Relaxed crystal structures

Mo3Ga (Pm-3n), relaxed in r2SCAN:
{"group": "Pm-3n", "cell": {"a": 4.939}, "sites": [["Mo", "6c", 0.25, 0, 0.5], ["Ga", "2a", 0, 0, 0]]}

MgZr3 (Pm-3n), relaxed in r2SCAN:
{"group": "Pm-3n", "cell": {"a": 5.67}, "sites": [["Zr", "6c", 0.25, 0, 0.5], ["Mg", "2a", 0, 0, 0]]}
